Relaxed structures from a DFT study of the reaction P-O + H2O → P-OH + H-O of one molecule with one P-O bond in borophosphosilicate glass with three B and two P to 14 Si (modelled as Si28B6P4O75)

They can include metastable forms, forms that only their symmetry keeps from distorting, and reference structures, such as a clean host or a free molecule. Many lattices were held, and may come from another functional. Learned potentials proposed many of the starting structures, and made any amorphous part.

A cell of the film after the reaction (6 B, 2 H, 76 O, 4 P and 28 Si atoms), relaxed in r2SCAN+rVV10:
116
Lattice="11.5217 0.0742 -0.0318 0.0749 11.6752 -0.374 -0.0308 -0.3733 11.58" pbc="T T T"
O 6.286 11.147 0.089
O 2.129 3.482 0.193
Si 3.751 3.674 0.184
H 4.331 5.993 0.187
Si 8.507 8.105 0.221
O 3.743 10.406 0.218
Si 7.209 0.752 0.286
Si 0.325 0.762 0.371
O 9.239 9.528 0.38
O 1.702 6.492 0.528
O 4.054 7.442 0.723
O 11.186 11.322 0.763
O 8.629 0.42 0.969
O 6.559 2.004 1.096
O 9.273 5.062 1.071
Si 5.043 10.882 1.079
Si 9.652 10.899 1.109
B 1.271 3.224 1.222
H 2.591 9.462 1.21
O 0.518 2.081 1.271
P 2.715 7.361 1.329
O 2.02 8.74 1.555
O 4.222 3.176 1.659
O 8.269 7.452 1.688
Si 5.302 2.089 2.12
O 4.61 0.617 2.188
O 5.47 9.812 2.22
O 1.165 4.112 2.252
Si 8.695 5.989 2.264
O 2.699 6.699 2.739
O 9.506 10.726 2.705
O 7.359 5.32 2.89
O 9.915 6.184 3.296
O 5.082 5.668 3.369
O 5.771 2.533 3.609
B 6.395 5.967 3.615
B 5.346 9.875 3.587
Si 1.415 3.929 3.834
Si 3.593 5.941 3.875
O 11.407 0.395 4.137
O 4.178 10.376 4.096
Si 10.315 10.999 4.07
O 1.55 2.357 4.151
O 2.841 4.576 4.238
O 6.352 9.476 4.408
O 6.734 6.926 4.507
O 0.236 4.673 4.646
O 10.972 9.627 4.636
Si 10.476 5.73 4.733
Si 0.972 1.14 5.023
O 6.918 0.941 5.076
P 5.772 2.026 5.085
O 4.455 1.201 5.213
O 3.512 6.925 5.182
Si 7.115 8.304 5.216
O 8.702 8.527 5.161
Si 3.775 11.476 5.203
O 2.134 0.122 5.473
O 9.275 4.95 5.464
O 10.908 7.086 5.517
O 9.246 -0.099 5.58
Si 10.246 8.558 5.615
Si 8.187 0.978 6.138
O 8.809 2.454 6.125
O 5.939 3.067 6.082
O 0.252 1.776 6.316
O 5.285 5.746 6.613
P 4.107 6.605 6.603
Si 9.127 3.925 6.707
O 4.142 10.948 6.673
O 6.755 8.324 6.797
O 10.41 9.068 7.138
O 4.398 8.031 7.175
O 1.696 3.732 7.372
O 10.597 3.929 7.424
O 2.899 6.046 7.423
O 7.609 0.463 7.535
Si 0.346 2.884 7.472
O 8.031 4.537 7.689
B 5.737 8.084 7.658
Si 4.691 11.392 8.125
Si 2.685 4.649 8.258
O 4.86 1.308 8.399
Si 10.301 10.033 8.403
O 10.976 -0.199 8.463
O 4.022 3.831 8.504
O 6.096 10.651 8.452
Si 7.543 11.399 8.58
O 9.422 1.765 8.819
O 8.765 10.337 8.803
O 0.409 1.998 8.874
O 5.891 7.913 8.977
P 10.699 1.173 9.189
Si 4.941 2.707 9.205
Si 7.493 4.471 9.2
O 3.63 10.94 9.255
O 6.433 3.275 9.364
O 1.989 5.062 9.644
O 11.142 9.401 9.62
O 6.85 5.878 9.653
B 6.638 7.201 9.861
B 0.704 8.539 9.932
O 0.528 7.198 10.002
O 8.793 4.233 10.144
O 1.948 9.073 10.147
O 7.349 0.646 10.288
Si 2.782 10.413 10.501
O 4.311 2.286 10.648
Si 0.992 5.8 10.649
O 10.813 0.873 10.698
O 11.261 4.894 10.896
O 9.43 6.711 10.975
O 7.106 7.875 10.961
Si 9.673 5.11 11.148
O 1.702 -0.098 11.359
O 4.329 4.711 11.365
